Relaxed surfaces of AsGaZn3Ni5 (R3m)

Miller indices refer to the conventional cell with roughly a = 4.0 Å, c = 24.6 Å. A slab's termination, or an adsorbate's site, needn't be the most stable one. Unless it was free, the lattice is the bulk crystal's, which may come from another functional.

A (0001) slab (2 As, 2 Ga, 10 Ni and 6 Zn atoms), relaxed in r2SCAN+rVV10 with the first 11 atoms held:
20
Lattice="4.044 0 0 0 7.0044 0 0 0 22.2555" pbc="T T F"
As 0 0.026 5.874
Ni 0 2.262 6.706
Ni 2.022 5.985 6.664
Zn 0 4.628 7.289
Zn 2.022 1.254 7.412
Ni 2.022 3.546 8.211
Ni 0 6.968 8.255
Zn 0 2.335 9.012
Zn 2.022 5.837 9.012
Ni 2.022 1.167 9.902
Ni 0 4.67 9.902
Ga 2.022 3.504 10.634
Ga 0 6.985 10.669
Ni 0 2.367 11.446
Ni 2.022 5.777 11.516
Zn 2.022 1.065 12.391
Zn 0 4.7 12.52
Ni 0 0.048 12.966
Ni 2.022 3.361 12.985
As 0 2.303 13.841

A (0001) slab (2 As, 2 Ga, 10 Ni and 6 Zn atoms), relaxed in r2SCAN+rVV10 with the first 11 atoms held:
20
Lattice="4.044 0 0 0 7.0044 0 0 0 22.2555" pbc="T T F"
As 0 2.321 5.856
Ni 2.022 3.388 6.717
Ni 0 0.059 6.766
Zn 0 4.712 7.238
Zn 2.022 1.093 7.323
Ni 0 2.335 8.223
Ni 2.022 5.837 8.223
Ga 0 0 9.069
Ga 2.022 3.502 9.069
Ni 2.022 1.167 9.854
Ni 0 4.67 9.854
Zn 0 2.352 10.686
Zn 2.022 5.835 10.684
Ni 2.022 3.554 11.538
Ni 0 6.977 11.479
Zn 2.022 1.262 12.329
Zn 0 4.638 12.452
Ni 0 2.272 13.002
Ni 2.022 5.99 13.045
As 0 0.036 13.854

A (0001) slab with H added as an adsorbate (4 As, 4 Ga, 1 H, 20 Ni and 12 Zn atoms), relaxed in r2SCAN+rVV10 with the first 22 atoms held:
41
Lattice="4.044 7.0044 0 -4.044 7.0044 0 0 0 22.2555" pbc="T T F"
As 0 2.321 5.856
As 0 9.326 5.856
Ni -2.022 10.393 6.717
Ni 2.022 10.393 6.717
Ni 0 0.059 6.766
Ni 0 7.064 6.766
Zn 0 4.712 7.238
Zn 0 11.717 7.238
Zn -2.022 8.097 7.323
Zn 2.022 8.097 7.323
Ni 0 2.335 8.223
Ni -2.022 5.837 8.223
Ni 2.022 5.837 8.223
Ni 0 9.339 8.223
Ga 0 0 9.069
Ga -2.022 3.502 9.069
Ga 2.022 3.502 9.069
Ga 0 7.004 9.069
Ni 0 4.67 9.854
Ni -2.022 8.172 9.854
Ni 2.022 8.172 9.854
Ni 0 11.674 9.854
Zn 0.003 2.355 10.672
Zn -2.005 5.845 10.691
Zn 2.042 5.826 10.683
Zn -0.005 9.356 10.681
Ni -2.03 3.558 11.512
Ni -4.022 6.995 11.478
Ni 0.057 6.979 11.483
Ni 2.034 3.559 11.639
Zn -1.946 8.216 12.296
Zn 2.095 8.303 12.34
Zn -0.042 4.667 12.429
Zn 0.037 11.665 12.449
Ni 0.137 2.285 12.999
Ni 2.049 6.035 13.046
Ni 0.067 9.277 12.997
H 1.326 3.411 13.13
Ni -2.004 5.987 13.069
As 0.026 0.044 13.86
As 0.029 7.047 13.867

A (0001) slab with H added as an adsorbate (4 As, 4 Ga, 1 H, 20 Ni and 12 Zn atoms), relaxed in r2SCAN+rVV10 with the first 22 atoms held:
41
Lattice="4.044 7.0044 0 -4.044 7.0044 0 0 0 22.2555" pbc="T T F"
As 0 0.026 5.874
As 0 7.03 5.874
Ni 0 2.262 6.706
Ni -2.022 5.985 6.664
Ni 2.022 5.985 6.664
Ni 0 9.266 6.706
Zn 0 4.628 7.289
Zn 0 11.633 7.289
Zn -2.022 8.258 7.412
Zn 2.022 8.258 7.412
Ni -2.022 3.546 8.211
Ni 2.022 3.546 8.211
Ni 0 6.968 8.255
Ni 0 13.973 8.255
Zn 0 2.335 9.012
Zn -2.022 5.837 9.012
Zn 2.022 5.837 9.012
Zn 0 9.339 9.012
Ni 0 4.67 9.902
Ni -2.022 8.172 9.902
Ni 2.022 8.172 9.902
Ni 0 11.674 9.902
Ga 2.006 3.507 10.63
Ga 2.01 10.502 10.639
Ga 0.002 13.989 10.647
Ga -0.004 6.99 10.66
Ni -0.023 2.347 11.444
Ni -2.022 5.775 11.496
Ni -0.046 9.375 11.451
Ni 2.002 5.772 11.606
Zn -2.092 8.036 12.401
Zn 1.948 8.124 12.355
Zn -0.041 4.68 12.514
Zn 0.035 11.678 12.498
Ni 3.918 7.046 12.954
Ni -0.063 7.053 12.956
Ni -2.05 10.324 12.982
Ni 2.001 10.372 13.013
H 2.699 5.956 13.103
As -0.027 2.299 13.847
As -0.037 9.298 13.855

A (0001) slab with H added as an adsorbate (4 As, 4 Ga, 1 H, 20 Ni and 12 Zn atoms), relaxed in r2SCAN+rVV10 with the first 22 atoms held:
41
Lattice="4.044 7.0044 0 -4.044 7.0044 0 0 0 22.2555" pbc="T T F"
As 0 2.321 5.856
As 0 9.326 5.856
Ni -2.022 10.393 6.717
Ni 2.022 10.393 6.717
Ni 0 0.059 6.766
Ni 0 7.064 6.766
Zn 0 4.712 7.238
Zn 0 11.717 7.238
Zn -2.022 8.097 7.323
Zn 2.022 8.097 7.323
Ni 0 2.335 8.223
Ni -2.022 5.837 8.223
Ni 2.022 5.837 8.223
Ni 0 9.339 8.223
Ga 0 0 9.069
Ga -2.022 3.502 9.069
Ga 2.022 3.502 9.069
Ga 0 7.004 9.069
Ni 0 4.67 9.854
Ni -2.022 8.172 9.854
Ni 2.022 8.172 9.854
Ni 0 11.674 9.854
Zn -0.011 2.358 10.684
Zn 2.022 5.815 10.683
Zn -2.022 5.862 10.695
Zn 0.011 9.362 10.684
Ni -2.022 3.593 11.522
Ni 0.05 7.002 11.477
Ni 3.994 7.002 11.477
Ni 2.022 3.539 11.622
Zn -2.022 8.12 12.248
Zn -0.003 4.674 12.429
Zn 2.022 8.385 12.406
Zn 0.003 11.679 12.429
Ni 0.142 2.303 13.011
Ni 2.022 6.086 13.037
Ni -0.142 9.308 13.011
Ni -2.022 5.922 13.084
H -2.022 9.836 13.119
As 0.007 0.047 13.859
As -0.007 7.052 13.859

A (0001) slab (4 As, 4 Ga, 20 Ni and 12 Zn atoms), relaxed in HSE06+D4 with the first 22 atoms held:
40
Lattice="4.044 7.0044 0 -4.044 7.0044 0 0 0 22.2555" pbc="T T F"
As 0 2.321 5.856
As 0 9.326 5.856
Ni -2.022 10.393 6.717
Ni 2.022 10.393 6.717
Ni 0 0.059 6.766
Ni 0 7.064 6.766
Zn 0 4.712 7.238
Zn 0 11.717 7.238
Zn -2.022 8.097 7.323
Zn 2.022 8.097 7.323
Ni 0 2.335 8.223
Ni -2.022 5.837 8.223
Ni 2.022 5.837 8.223
Ni 0 9.339 8.223
Ga 0 0 9.069
Ga -2.022 3.502 9.069
Ga 2.022 3.502 9.069
Ga 0 7.004 9.069
Ni 0 4.67 9.854
Ni -2.022 8.172 9.854
Ni 2.022 8.172 9.854
Ni 0 11.674 9.854
Zn 0 2.347 10.699
Zn -2.022 5.848 10.689
Zn 2.022 5.848 10.689
Zn 0 9.352 10.699
Ni -2.022 3.555 11.477
Ni 2.022 3.555 11.477
Ni 0 6.975 11.461
Ni 0 13.979 11.461
Zn -2.022 8.279 12.344
Zn 2.022 8.279 12.344
Zn 0 4.645 12.454
Zn 0 11.649 12.454
Ni 0 2.284 13.027
Ni 0 9.288 13.027
Ni -2.022 6.004 13.064
Ni 2.022 6.004 13.064
As 0 0.047 13.809
As 0 7.052 13.809

A (0001) slab with H added as an adsorbate (4 As, 4 Ga, 1 H, 20 Ni and 12 Zn atoms), relaxed in HSE06+D4 with the first 22 atoms held:
41
Lattice="4.044 7.0044 0 -4.044 7.0044 0 0 0 22.2555" pbc="T T F"
As 0 2.321 5.856
As 0 9.326 5.856
Ni -2.022 10.393 6.717
Ni 2.022 10.393 6.717
Ni 0 0.059 6.766
Ni 0 7.064 6.766
Zn 0 4.712 7.238
Zn 0 11.717 7.238
Zn -2.022 8.097 7.323
Zn 2.022 8.097 7.323
Ni 0 2.335 8.223
Ni -2.022 5.837 8.223
Ni 2.022 5.837 8.223
Ni 0 9.339 8.223
Ga 0 0 9.069
Ga -2.022 3.502 9.069
Ga 2.022 3.502 9.069
Ga 0 7.004 9.069
Ni 0 4.67 9.854
Ni -2.022 8.172 9.854
Ni 2.022 8.172 9.854
Ni 0 11.674 9.854
Zn 0.002 2.353 10.689
Zn -2.001 5.863 10.699
Zn 2.04 5.852 10.688
Zn 0.005 9.352 10.695
Ni -2.032 3.571 11.454
Ni -4.024 6.991 11.455
Ni 0.053 6.986 11.466
Ni 2.038 3.571 11.561
Zn -1.951 8.234 12.313
Zn -0.035 4.678 12.431
Zn 2.103 8.34 12.356
Zn 0.037 11.677 12.445
Ni 0.157 2.325 13.038
Ni 0.063 9.294 13.024
H 1.405 3.399 13.057
Ni -2.001 6.001 13.094
Ni 2.048 6.07 13.07
As 0.029 0.069 13.807
As 0.031 7.067 13.819

A (0001) slab with H added as an adsorbate (4 As, 4 Ga, 1 H, 20 Ni and 12 Zn atoms), relaxed in HSE06+D4 with the first 22 atoms held:
41
Lattice="4.044 7.0044 0 -4.044 7.0044 0 0 0 22.2555" pbc="T T F"
As 0 2.321 5.856
As 0 9.326 5.856
Ni -2.022 10.393 6.717
Ni 2.022 10.393 6.717
Ni 0 0.059 6.766
Ni 0 7.064 6.766
Zn 0 4.712 7.238
Zn 0 11.717 7.238
Zn -2.022 8.097 7.323
Zn 2.022 8.097 7.323
Ni 0 2.335 8.223
Ni -2.022 5.837 8.223
Ni 2.022 5.837 8.223
Ni 0 9.339 8.223
Ga 0 0 9.069
Ga -2.022 3.502 9.069
Ga 2.022 3.502 9.069
Ga 0 7.004 9.069
Ni 0 4.67 9.854
Ni -2.022 8.172 9.854
Ni 2.022 8.172 9.854
Ni 0 11.674 9.854
Zn -0.013 2.357 10.695
Zn 2.022 5.842 10.687
Zn -2.022 5.881 10.705
Zn 0.013 9.361 10.695
Ni -2.022 3.603 11.46
Ni 0.048 7.01 11.457
Ni 3.996 7.01 11.457
Ni 2.022 3.552 11.555
Zn -2.022 8.134 12.259
Zn -0.003 4.694 12.426
Zn 2.022 8.434 12.439
Zn 0.003 11.698 12.426
Ni 0.168 2.34 13.033
Ni -0.168 9.344 13.033
Ni -2.022 5.944 13.118
Ni 2.022 6.129 13.06
H -2.022 9.923 13.062
As 0.009 0.081 13.807
As -0.009 7.085 13.807
